Relaxed surfaces of LiNiNbO4 (P4322)

Miller indices refer to the conventional cell with roughly a = 6.1 Å, c = 8.6 Å. A slab's termination, or an adsorbate's site, needn't be the most stable one. Unless it was free, the lattice is the bulk crystal's, which may come from another functional.

A (100) slab (8 Li, 8 Nb, 8 Ni and 32 O atoms, net moment 12 μB), relaxed in r2SCAN+U:
56
Lattice="5.977 0 0 0 8.4906 0 0 0 26.7719" pbc="T T F"
O 1.533 5.993 7.42
O 4.454 6.53 7.488
Li 4.547 4.704 7.634
O 3.099 3.947 8.845
O 5.916 4.083 8.854
Nb 1.518 5.132 8.9
Nb 4.459 7.545 8.927
O 5.945 0.141 8.966
O 2.975 0.3 9.004
Ni 3.068 2.105 9.099
Li 5.966 2.097 9.187
O 1.544 6.418 10.331
Ni 1.435 8.47 10.338
O 1.447 2.084 10.436
O 4.475 2.196 10.412
Ni 4.529 4.258 10.379
O 4.439 6.303 10.385
O 3.001 4.292 11.812
O 0.005 0.005 11.871
Nb 4.456 1.029 11.911
Nb 1.483 3.196 11.937
O 5.936 4.23 11.87
Ni 2.97 6.358 11.855
Li 5.96 6.364 11.879
O 2.941 8.427 11.862
O 1.525 6.293 13.346
O 4.426 6.407 13.323
Li 1.429 0.015 13.381
O 4.441 2.045 13.44
Li 4.533 4.261 13.405
O 1.536 2.159 13.457
Nb 4.484 7.443 14.844
Li 0 2.119 14.9
Ni 2.995 2.112 14.93
O 3.019 4.182 14.921
O 5.956 4.25 14.909
Nb 1.505 5.274 14.873
O 0.032 8.476 14.913
O 2.966 0.046 14.979
O 4.52 6.327 16.34
Ni 1.435 0.013 16.406
O 1.526 2.057 16.402
Ni 4.527 4.226 16.444
O 1.497 6.441 16.375
O 4.419 2.177 16.45
Li 0.005 6.342 17.594
Ni 2.89 6.351 17.693
O 0.02 4.383 17.813
O 2.99 4.546 17.785
Nb 4.439 0.889 17.88
Nb 1.507 3.298 17.86
O 2.859 8.193 17.947
O 0.041 8.333 17.928
Li 1.407 0.464 19.156
O 1.503 2.286 19.301
O 4.423 1.755 19.357

A (100) slab with CO added as an adsorbate (1 C, 8 Li, 8 Nb, 8 Ni and 33 O atoms, net moment 16 μB), relaxed in r2SCAN+U with the first 17 atoms held:
58
Lattice="5.977 0 0 0 8.4906 0 0 0 26.7719" pbc="T T F"
O 1.477 6.019 6.128
O 4.471 6.526 6.213
Li 4.55 4.71 6.364
O 3.093 4.007 7.533
O 5.922 4.056 7.591
Nb 1.504 5.151 7.602
O 2.928 0.216 7.67
O 5.906 0.179 7.727
Nb 4.442 7.539 7.654
Ni 2.995 2.102 7.877
Li 5.964 2.097 7.984
Ni 4.532 4.264 9.11
O 4.442 6.301 9.125
O 1.534 6.406 9.066
Ni 1.427 8.441 9.062
O 1.509 2.073 9.18
O 4.45 2.214 9.207
O 0.025 0.018 10.625
O 5.948 4.218 10.611
O 3.014 4.302 10.573
Ni 2.973 6.362 10.584
Li 5.969 6.366 10.602
O 2.952 8.425 10.588
Nb 4.466 1.025 10.68
Nb 1.504 3.207 10.687
Li 1.426 0.009 12.129
O 1.528 6.277 12.069
O 4.424 6.426 12.073
O 4.437 2.035 12.214
O 1.538 2.181 12.208
Li 4.537 4.252 12.152
Nb 1.492 5.267 13.602
Nb 4.458 7.452 13.596
O 2.948 0.056 13.703
Ni 2.991 2.116 13.7
Li 5.97 2.12 13.683
O 3.006 4.178 13.699
O 5.931 4.261 13.653
O 0.015 8.463 13.67
O 4.454 6.314 15.1
O 1.515 6.457 15.073
Ni 1.432 0.02 15.171
O 1.519 2.055 15.151
O 4.428 2.162 15.233
Ni 4.534 4.196 15.219
Li 0.002 6.345 16.295
Ni 2.97 6.345 16.403
O 0.064 4.422 16.543
Nb 1.527 3.292 16.622
O 3.042 4.461 16.624
Nb 4.462 0.902 16.694
O 0.044 8.302 16.693
O 2.879 8.251 16.719
Li 1.431 0.436 17.954
O 1.462 2.283 18.064
O 4.451 1.731 18.197
C 2.25 0.321 20.072
O 2.682 0.624 21.063

A (100) slab with CO added as an adsorbate (1 C, 8 Li, 8 Nb, 8 Ni and 33 O atoms, net moment 14 μB), relaxed in r2SCAN+U with the first 17 atoms held:
58
Lattice="5.977 0 0 0 8.4906 0 0 0 26.7719" pbc="T T F"
O 1.477 6.019 6.128
O 4.471 6.526 6.213
Li 4.55 4.71 6.364
O 3.093 4.007 7.533
O 5.922 4.056 7.591
Nb 1.504 5.151 7.602
O 2.928 0.216 7.67
O 5.906 0.179 7.727
Nb 4.442 7.539 7.654
Ni 2.995 2.102 7.877
Li 5.964 2.097 7.984
Ni 4.532 4.264 9.11
O 4.442 6.301 9.125
O 1.534 6.406 9.066
Ni 1.427 8.441 9.062
O 1.509 2.073 9.18
O 4.45 2.214 9.207
O 0.028 0.009 10.622
O 5.949 4.218 10.618
O 3.011 4.299 10.566
Ni 2.973 6.359 10.584
Li 5.965 6.363 10.605
O 2.954 8.419 10.591
Nb 4.469 1.016 10.672
Nb 1.505 3.203 10.69
O 4.432 6.408 12.044
Li 1.433 0.009 12.134
Li 4.556 4.28 12.146
O 1.542 6.289 12.113
O 4.445 2.013 12.214
O 1.537 2.159 12.202
O 3.035 4.165 13.637
Nb 1.547 5.288 13.647
Nb 4.481 7.445 13.566
O 2.962 0.052 13.746
Ni 2.982 2.103 13.679
Li 5.971 2.094 13.654
O 0.022 4.267 13.694
O 0.052 8.449 13.664
O 4.485 6.307 15.019
O 1.479 2.045 15.156
O 4.405 2.18 15.203
Ni 4.493 4.231 15.177
O 1.584 6.435 15.178
Ni 1.422 8.485 15.165
Li 5.927 6.358 16.273
O 2.911 4.467 16.475
Nb 4.374 0.895 16.631
Nb 1.394 3.291 16.601
O 5.905 4.42 16.612
Ni 2.847 6.327 16.633
O 5.938 8.315 16.665
O 2.778 8.225 16.751
Li 1.322 0.483 17.886
O 4.429 1.764 18.108
O 1.455 2.302 18.06
C 3.651 6.077 18.244
O 4.113 5.845 19.245

A (100) slab with CO added as an adsorbate (1 C, 8 Li, 8 Nb, 8 Ni and 33 O atoms, net moment 16 μB), relaxed in r2SCAN+U with the first 17 atoms held:
58
Lattice="5.977 0 0 0 8.4906 0 0 0 26.7719" pbc="T T F"
O 1.477 6.019 6.128
O 4.471 6.526 6.213
Li 4.55 4.71 6.364
O 3.093 4.007 7.533
O 5.922 4.056 7.591
Nb 1.504 5.151 7.602
O 2.928 0.216 7.67
O 5.906 0.179 7.727
Nb 4.442 7.539 7.654
Ni 2.995 2.102 7.877
Li 5.964 2.097 7.984
Ni 4.532 4.264 9.11
O 4.442 6.301 9.125
O 1.534 6.406 9.066
Ni 1.427 8.441 9.062
O 1.509 2.073 9.18
O 4.45 2.214 9.207
O 0.025 0.011 10.622
O 5.948 4.22 10.615
O 3.012 4.301 10.568
Ni 2.972 6.36 10.584
Li 5.97 6.364 10.602
O 2.952 8.422 10.588
Nb 4.467 1.02 10.675
Nb 1.504 3.206 10.688
O 1.536 6.29 12.087
O 4.423 6.418 12.069
Li 1.425 8.487 12.127
O 4.441 2.028 12.209
O 1.531 2.168 12.202
Li 4.545 4.258 12.15
O 3.03 4.171 13.647
Nb 1.53 5.284 13.623
Nb 4.457 7.443 13.591
O 2.954 0.057 13.711
Ni 2.98 2.112 13.683
Li 5.967 2.105 13.667
O 5.966 4.282 13.683
O 0.024 8.437 13.669
O 1.478 2.042 15.138
O 4.433 6.311 15.096
O 1.57 6.447 15.12
Ni 1.432 0.003 15.172
O 4.432 2.163 15.185
Ni 4.508 4.198 15.188
Li 5.972 6.358 16.247
O 2.943 4.385 16.511
Ni 3.034 6.34 16.515
Nb 1.415 3.277 16.605
O 5.943 4.448 16.599
Nb 4.423 0.927 16.659
O 2.829 8.295 16.741
O 5.974 8.306 16.678
Li 1.37 0.485 17.884
O 4.482 1.81 18.128
O 1.461 2.293 18.069
C 4.119 5.954 18.254
O 4.417 5.58 19.271

A (100) slab with H2O added as an adsorbate (2 H, 8 Li, 8 Nb, 8 Ni and 33 O atoms, net moment 16 μB), relaxed in r2SCAN+U with the first 17 atoms held:
59
Lattice="5.977 0 0 0 8.4906 0 0 0 26.7719" pbc="T T F"
O 1.477 6.019 6.128
O 4.471 6.526 6.213
Li 4.55 4.71 6.364
O 3.093 4.007 7.533
O 5.922 4.056 7.591
Nb 1.504 5.151 7.602
O 2.928 0.216 7.67
O 5.906 0.179 7.727
Nb 4.442 7.539 7.654
Ni 2.995 2.102 7.877
Li 5.964 2.097 7.984
Ni 4.532 4.264 9.11
O 4.442 6.301 9.125
O 1.534 6.406 9.066
Ni 1.427 8.441 9.062
O 1.509 2.073 9.18
O 4.45 2.214 9.207
O 0.025 0.01 10.619
O 5.948 4.22 10.617
O 3.012 4.301 10.565
Ni 2.971 6.36 10.586
Li 5.969 6.364 10.603
O 2.952 8.421 10.588
Nb 4.467 1.018 10.674
Nb 1.504 3.207 10.688
Li 4.544 4.259 12.147
O 1.532 6.29 12.092
O 4.426 6.417 12.069
Li 1.426 8.483 12.123
O 4.444 2.029 12.208
O 1.533 2.165 12.199
O 3.034 4.174 13.634
Nb 1.53 5.288 13.631
Nb 4.468 7.442 13.592
O 2.96 0.051 13.711
Ni 2.981 2.111 13.676
Li 5.968 2.098 13.657
O 5.974 4.272 13.698
O 0.031 8.442 13.655
O 1.481 2.042 15.131
O 4.439 6.305 15.092
O 1.537 6.442 15.131
Ni 1.444 0.001 15.16
O 4.416 2.164 15.188
Ni 4.493 4.197 15.167
Li 5.942 6.422 16.315
O 2.906 4.382 16.477
Ni 3.031 6.33 16.513
Nb 1.409 3.259 16.6
O 5.888 4.405 16.645
O 0.017 8.37 16.629
Nb 4.42 0.937 16.67
O 2.843 8.28 16.759
H 4.921 5.133 17.707
Li 1.379 0.48 17.863
O 4.49 5.993 18.019
O 4.53 1.83 18.136
O 1.532 2.287 18.066
H 4.191 5.841 18.92

A (100) slab with H2O added as an adsorbate (2 H, 8 Li, 8 Nb, 8 Ni and 33 O atoms, net moment 16 μB), relaxed in r2SCAN+U with the first 17 atoms held:
59
Lattice="5.977 0 0 0 8.4906 0 0 0 26.7719" pbc="T T F"
O 1.477 6.019 6.128
O 4.471 6.526 6.213
Li 4.55 4.71 6.364
O 3.093 4.007 7.533
O 5.922 4.056 7.591
Nb 1.504 5.151 7.602
O 2.928 0.216 7.67
O 5.906 0.179 7.727
Nb 4.442 7.539 7.654
Ni 2.995 2.102 7.877
Li 5.964 2.097 7.984
Ni 4.532 4.264 9.11
O 4.442 6.301 9.125
O 1.534 6.406 9.066
Ni 1.427 8.441 9.062
O 1.509 2.073 9.18
O 4.45 2.214 9.207
O 0.027 0.01 10.623
O 5.949 4.217 10.618
O 3.012 4.298 10.566
Ni 2.971 6.358 10.584
Li 5.971 6.363 10.603
O 2.953 8.421 10.587
Nb 4.468 1.018 10.674
Nb 1.504 3.203 10.69
O 1.535 6.287 12.089
O 4.428 6.415 12.062
Li 1.426 8.483 12.131
O 4.441 2.024 12.209
O 1.531 2.165 12.205
Li 4.548 4.255 12.152
O 3.035 4.166 13.642
Nb 1.531 5.278 13.625
Nb 4.456 7.442 13.585
O 2.948 0.052 13.704
Ni 2.98 2.108 13.684
Li 5.968 2.1 13.668
O 5.97 4.269 13.698
O 0.02 8.439 13.675
O 1.48 2.04 15.149
O 4.428 6.303 15.08
O 1.542 6.437 15.118
O 4.437 2.158 15.183
Ni 4.504 4.194 15.181
Ni 1.44 8.486 15.17
Li 5.944 6.369 16.258
O 2.935 4.38 16.489
Ni 3.023 6.331 16.507
Nb 1.421 3.272 16.616
Nb 4.444 0.923 16.657
O 5.915 4.428 16.657
O 0.023 8.309 16.687
O 2.857 8.288 16.734
Li 1.423 0.482 17.858
H 4.818 5.18 17.909
O 4.5 1.804 18.129
O 1.497 2.287 18.075
O 4.273 5.977 18.126
H 4.79 6.578 18.668

A (100) slab with H2O added as an adsorbate (2 H, 8 Li, 8 Nb, 8 Ni and 33 O atoms, net moment 16 μB), relaxed in r2SCAN+U with the first 17 atoms held:
59
Lattice="5.977 0 0 0 8.4906 0 0 0 26.7719" pbc="T T F"
O 1.477 6.019 6.128
O 4.471 6.526 6.213
Li 4.55 4.71 6.364
O 3.093 4.007 7.533
O 5.922 4.056 7.591
Nb 1.504 5.151 7.602
O 2.928 0.216 7.67
O 5.906 0.179 7.727
Nb 4.442 7.539 7.654
Ni 2.995 2.102 7.877
Li 5.964 2.097 7.984
Ni 4.532 4.264 9.11
O 4.442 6.301 9.125
O 1.534 6.406 9.066
Ni 1.427 8.441 9.062
O 1.509 2.073 9.18
O 4.45 2.214 9.207
O 0.023 0.018 10.621
O 5.946 4.219 10.613
O 3.015 4.303 10.572
Ni 2.973 6.363 10.585
Li 5.967 6.366 10.602
O 2.953 8.426 10.589
Nb 4.465 1.026 10.683
Nb 1.505 3.209 10.684
Li 1.424 0.005 12.125
O 1.525 6.279 12.067
O 4.419 6.426 12.078
O 4.439 2.035 12.219
O 1.54 2.177 12.201
Li 4.534 4.254 12.155
Nb 1.49 5.27 13.601
Nb 4.461 7.449 13.601
O 2.953 0.055 13.714
Li 0.001 2.117 13.668
Ni 2.987 2.114 13.698
O 3.002 4.177 13.695
O 5.932 4.26 13.657
O 0.018 8.461 13.652
O 1.498 2.054 15.118
O 4.448 6.306 15.103
O 1.505 6.455 15.076
Ni 1.421 0.021 15.164
Ni 4.534 4.195 15.224
O 4.392 2.163 15.272
Li 5.968 6.334 16.309
Ni 2.961 6.346 16.406
Nb 1.532 3.285 16.594
O 0.056 4.404 16.56
O 3.037 4.462 16.608
O 5.969 8.312 16.626
Nb 4.428 0.899 16.722
O 2.851 8.246 16.747
Li 1.364 0.394 18.031
O 1.555 2.255 18.021
O 4.545 1.665 18.275
H 5.627 0.744 19.416
O 0.357 0.12 19.689
H 0.742 0.518 20.474

A (100) slab with H2O added as an adsorbate (2 H, 8 Li, 8 Nb, 8 Ni and 33 O atoms, net moment 14 μB), relaxed in r2SCAN+U with the first 17 atoms held:
59
Lattice="5.977 0 0 0 8.4906 0 0 0 26.7719" pbc="T T F"
O 1.477 6.019 6.128
O 4.471 6.526 6.213
Li 4.55 4.71 6.364
O 3.093 4.007 7.533
O 5.922 4.056 7.591
Nb 1.504 5.151 7.602
O 2.928 0.216 7.67
O 5.906 0.179 7.727
Nb 4.442 7.539 7.654
Ni 2.995 2.102 7.877
Li 5.964 2.097 7.984
Ni 4.532 4.264 9.11
O 4.442 6.301 9.125
O 1.534 6.406 9.066
Ni 1.427 8.441 9.062
O 1.509 2.073 9.18
O 4.45 2.214 9.207
O 0.032 0.009 10.62
O 5.956 4.21 10.609
O 3.012 4.294 10.57
Ni 2.969 6.353 10.591
Li 5.969 6.357 10.6
O 2.953 8.416 10.588
Nb 4.469 1.011 10.664
Nb 1.509 3.197 10.698
O 4.452 6.402 12.005
Li 4.561 4.288 12.141
Li 1.447 8.477 12.141
O 4.442 2.013 12.203
O 1.545 2.151 12.213
O 1.55 6.282 12.152
Nb 4.509 7.439 13.531
Li 5.964 2.097 13.607
O 2.969 0.035 13.738
Ni 2.998 2.09 13.669
O 0.006 4.213 13.665
O 3.013 4.157 13.684
Nb 1.512 5.28 13.694
O 0.065 8.476 13.655
O 4.588 6.266 14.924
Ni 4.501 4.224 15.137
Ni 1.448 8.443 15.14
O 1.559 2.081 15.242
O 4.42 2.152 15.176
O 1.567 6.394 15.231
O 0.021 4.287 16.509
Nb 4.41 0.883 16.602
O 2.929 4.445 16.575
Ni 2.867 6.34 16.642
Li 5.679 6.383 16.57
O 0.028 8.399 16.629
Nb 1.482 3.271 16.667
O 2.821 8.261 16.674
Li 1.438 0.286 17.888
O 4.2 6.377 17.885
O 4.424 1.857 18.061
O 1.177 2.193 18.27
H 4.193 5.523 18.332
H 0.209 2.198 18.478

A (100) slab with H2O added as an adsorbate (2 H, 8 Li, 8 Nb, 8 Ni and 33 O atoms, net moment 14 μB), relaxed in r2SCAN+U with the first 17 atoms held:
59
Lattice="5.977 0 0 0 8.4906 0 0 0 26.7719" pbc="T T F"
O 1.477 6.019 6.128
O 4.471 6.526 6.213
Li 4.55 4.71 6.364
O 3.093 4.007 7.533
O 5.922 4.056 7.591
Nb 1.504 5.151 7.602
O 2.928 0.216 7.67
O 5.906 0.179 7.727
Nb 4.442 7.539 7.654
Ni 2.995 2.102 7.877
Li 5.964 2.097 7.984
Ni 4.532 4.264 9.11
O 4.442 6.301 9.125
O 1.534 6.406 9.066
Ni 1.427 8.441 9.062
O 1.509 2.073 9.18
O 4.45 2.214 9.207
O 0.029 0.009 10.617
O 5.95 4.213 10.622
O 3.013 4.298 10.561
Ni 2.973 6.355 10.586
Li 5.963 6.357 10.6
O 2.954 8.417 10.593
Nb 4.47 1.014 10.67
Nb 1.509 3.202 10.693
O 4.443 6.409 12.016
Li 1.445 0.002 12.136
Li 4.561 4.278 12.137
O 1.544 6.274 12.139
O 4.454 2.006 12.216
O 1.551 2.15 12.197
Nb 4.508 7.453 13.537
Li 0.001 2.075 13.648
O 3.057 4.159 13.603
O 0.076 8.464 13.646
Ni 2.985 2.093 13.68
O 0.068 4.232 13.737
Nb 1.571 5.284 13.68
O 2.971 0.042 13.758
O 4.553 6.282 14.942
Ni 4.465 4.224 15.148
O 1.46 2.048 15.156
O 4.386 2.172 15.216
O 1.56 6.443 15.221
Ni 1.437 8.485 15.163
Li 5.896 6.433 16.305
O 2.8 4.452 16.394
Nb 1.304 3.286 16.592
Ni 2.8 6.288 16.605
O 5.947 8.369 16.622
Nb 4.351 0.887 16.651
O 5.772 4.417 16.701
O 2.79 8.182 16.777
H 4.686 5.185 17.646
Li 1.332 0.469 17.849
O 1.48 2.306 18.043
O 4.18 6.011 17.952
O 4.452 1.766 18.126
H 3.847 5.82 18.835

A (100) slab with H2O added as an adsorbate (2 H, 8 Li, 8 Nb, 8 Ni and 33 O atoms, net moment 16 μB), relaxed in r2SCAN+U with the first 17 atoms held:
59
Lattice="5.977 0 0 0 8.4906 0 0 0 26.7719" pbc="T T F"
O 1.477 6.019 6.128
O 4.471 6.526 6.213
Li 4.55 4.71 6.364
O 3.093 4.007 7.533
O 5.922 4.056 7.591
Nb 1.504 5.151 7.602
O 2.928 0.216 7.67
O 5.906 0.179 7.727
Nb 4.442 7.539 7.654
Ni 2.995 2.102 7.877
Li 5.964 2.097 7.984
Ni 4.532 4.264 9.11
O 4.442 6.301 9.125
O 1.534 6.406 9.066
Ni 1.427 8.441 9.062
O 1.509 2.073 9.18
O 4.45 2.214 9.207
O 0.029 0.007 10.619
O 5.954 4.219 10.606
O 3.014 4.297 10.57
Ni 2.971 6.356 10.59
Li 5.974 6.358 10.605
O 2.953 8.417 10.583
Nb 4.469 1.012 10.667
Nb 1.506 3.204 10.691
O 4.439 6.406 12.047
Li 4.547 4.266 12.137
O 1.55 6.288 12.122
Li 1.433 8.466 12.126
O 4.444 2.031 12.196
O 1.532 2.159 12.205
Li 5.964 2.103 13.617
O 5.944 4.263 13.649
Nb 4.467 7.424 13.576
O 2.959 0.044 13.682
Ni 2.997 2.1 13.656
O 3.008 4.159 13.682
Nb 1.505 5.285 13.665
O 0.028 8.436 13.659
Ni 4.513 4.193 15.142
O 4.438 6.277 15.052
Ni 1.458 8.457 15.129
O 1.531 2.068 15.165
O 4.448 2.143 15.156
O 1.543 6.413 15.171
O 0.076 4.308 16.481
Nb 4.475 0.928 16.63
Nb 1.499 3.227 16.631
O 2.977 4.316 16.572
Ni 3.086 6.349 16.554
Li 5.783 6.378 16.579
O 0.075 8.402 16.615
O 2.861 8.383 16.656
Li 1.468 0.318 17.885
O 4.402 6.398 17.943
O 4.534 1.904 18.086
O 1.228 2.194 18.262
H 4.398 5.553 18.401
H 0.261 2.206 18.484

A (100) slab (8 Li, 8 Nb, 8 Ni and 32 O atoms, net moment 16 μB), relaxed in r2SCAN+U with the first 17 atoms held:
56
Lattice="5.977 0 0 0 8.4906 0 0 0 26.7719" pbc="T T F"
O 1.477 6.019 6.128
O 4.471 6.526 6.213
Li 4.55 4.71 6.364
O 3.093 4.007 7.533
O 5.922 4.056 7.591
Nb 1.504 5.151 7.602
O 2.928 0.216 7.67
O 5.906 0.179 7.727
Nb 4.442 7.539 7.654
Ni 2.995 2.102 7.877
Li 5.964 2.097 7.984
Ni 4.532 4.264 9.11
O 4.442 6.301 9.125
O 1.534 6.406 9.066
Ni 1.427 8.441 9.062
O 1.509 2.073 9.18
O 4.45 2.214 9.207
O 0.026 0.017 10.624
O 5.948 4.218 10.611
O 3.014 4.301 10.574
Ni 2.973 6.362 10.584
Li 5.97 6.365 10.6
O 2.951 8.424 10.589
Nb 4.466 1.023 10.678
Nb 1.504 3.206 10.687
Li 1.425 0.003 12.127
O 1.528 6.281 12.071
O 4.424 6.426 12.073
O 4.435 2.034 12.211
O 1.536 2.178 12.208
Li 4.537 4.256 12.151
Nb 1.492 5.27 13.603
Nb 4.459 7.452 13.595
O 2.951 0.056 13.712
Ni 2.988 2.117 13.695
Li 5.969 2.12 13.681
O 3.006 4.18 13.694
O 5.932 4.264 13.652
O 0.016 8.463 13.668
O 4.451 6.319 15.104
O 1.512 6.46 15.076
Ni 1.428 0.019 15.172
O 1.52 2.055 15.16
O 4.428 2.162 15.208
Ni 4.534 4.196 15.218
Li 5.974 6.342 16.297
Ni 2.965 6.348 16.406
O 0.06 4.421 16.548
Nb 1.525 3.292 16.631
O 3.039 4.462 16.616
Nb 4.45 0.909 16.673
O 0.035 8.307 16.687
O 2.862 8.252 16.749
Li 1.404 0.466 17.918
O 4.481 1.783 18.143
O 1.484 2.282 18.073
